Relaxed structures: Cmcm CrB(010) on Im-3m Fe(100)

1 cell of CrB(010) on 1 of Fe(100), with [100] along [001]; the film is strained by −1.5% and −1.7% in the plane and +0.9% along its normal. The learned potential PET-MAD placed the film on the substrate, for up to three pairs of terminations. DFT then relaxed up to 6 Å on each side of the interface, with the rest of the substrate held and the rest of the film rigid, and the same atoms of each slab alone.

The interface (6 B, 6 Cr and 9 Fe atoms), relaxed in r2SCAN+rVV10:
21
Lattice="2.855 0 0 0 2.855 0 0 0 36" pbc="T T F"
Fe 0 0 6.524
Fe 1.427 1.427 7.951
Fe 0 0 9.378
Fe 1.427 1.427 10.806
Fe 0 0 12.233
Fe 1.427 1.427 13.661
Fe 2.855 0 15.092
Fe 1.427 1.427 16.521
Fe 2.854 0 17.903
Cr 1.426 1.427 19.471
B 2.854 0 20.117
B 2.854 1.428 21.124
Cr 1.427 0 21.77
Cr 2.854 1.428 23.403
B 1.427 0 24.039
B 1.426 1.428 25.061
Cr 0 0.001 25.694
Cr 1.427 1.428 27.3
B 2.854 0 27.962
B 0 1.427 29.054
Cr 1.427 0.001 29.497

The strained slab of Cmcm CrB(010) alone (6 B and 6 Cr atoms), relaxed in r2SCAN+rVV10:
12
Lattice="2.855 0 0 0 2.855 0 0 0 23.04" pbc="T T F"
Cr 1.428 1.427 6.559
B 0.001 0 7.001
B 0.001 1.427 8.067
Cr 1.428 0 8.755
Cr 0.001 1.427 10.357
B 1.428 0 11.01
B 1.428 1.427 12.032
Cr 0.002 0 12.665
Cr 1.429 1.427 14.271
B 0 2.855 14.933
B 0.002 1.427 16.025
Cr 1.429 0 16.468
